Monoclinic Zr2N2AtI from first principles

This crystal was modelled from HfNAt (Pmmn; itself a constructed crystal) by replacing Hf by Zr, then replacing 50% of the At by I in an ordered pattern.

Method
The geometry is from HSE06+D3 (VASP, 520 eV cutoff) under symmetry constraints. Values from r2SCAN+D3(BJ) (VASP) and the machine-learned potential PET-MAD-S 1.6+D3(BJ) follow a separate relaxation.

Computing times, on virtual CPUs of a shared Intel Xeon server
Method | k-points | One run
HSE06+D3 (VASP) | 3×3×3 | 23 min on 16 CPUs
r2SCAN+D3(BJ) (VASP) | 4×4×4 | 5.2 min on 2 CPUs
r2SCAN+rVV10 (VASP) | 4×4×4 | 9.1 min on 2 CPUs
rMGGAC (VASP) | 4×4×4 | 8 min on 6 CPUs
DD-r2SCANH (VASP) | 3×3×3 | 13 min on 16 CPUs
PET-MAD-S 1.6+D3(BJ) | n/a | under 1 s on 1 CPU
One run is the wall time to compute the 12-atom cell from scratch, at fixed geometry with those k-points, plus any analysis of its bands, orbitals and charges, which differs between methods. One run of DD-r2SCANH (VASP) leaves out the run for its permittivity. Semilocal runs correct the energies, forces and stresses of HSE06+D3 (VASP) for a coarse k-mesh, and a single run's time leaves them out.

Spin-orbit coupling is left out of the properties listed below, though the crystal holds I. The formation energy's elemental references include the I2 molecule. Spin-orbit coupling splits the 6p bands of At by 2 eV or more, so the gaps, masses and densities of states of a method without it are rough. HSE06+D3 (VASP): In tests on layered crystals, this functional mostly had a layer's own lattice within 1%, but put the layers 2 to 3% too far apart. The HSE06+D3 k-mesh is coarse, which can put its gap about 0.05 eV off.

Properties
Property | HSE06+D3 | r2SCAN+D3(BJ) | PET-MAD-S 1.6+D3(BJ)
Band gap (eV) | 1.90 | 1.39 | n/a
Formation energy (eV/atom) | n/a | −1.753 | −1.712
Volume per atom (Å³) | 25.14 | 24.83 | 24.73
Bulk modulus (GPa) | n/a | n/a | 38

In HSE06+D3 the gap is direct in this ordered cell; the valence edge is mainly At p and I p; the conduction edge is mainly Zr d.

Stability
At 0 K, PET-MAD-S 1.6+D3(BJ) finds a vibration that is very soft or unstable.

Structure
The crystal is monoclinic (C2/c). Its primitive cell in POSCAR format:
Zr2N2AtI
1.0
-3.7469 4.0926 0
-3.7467 -4.0924 0
3.7468 -0.0001 9.8367
N Zr I At
4 4 2 2
Direct
0.2611 0.7611 0.0222
0.7616 0.2616 0.0231
0.2389 0.2389 0.9778
0.7384 0.7384 0.9769
0.043 0.0428 0.086
0.5431 0.5433 0.086
0.457 0.9572 0.914
0.9569 0.4567 0.914
0.5904 0.0904 0.6808
0.9096 0.9096 0.3192
0.0852 0.5852 0.6704
0.4148 0.4148 0.3296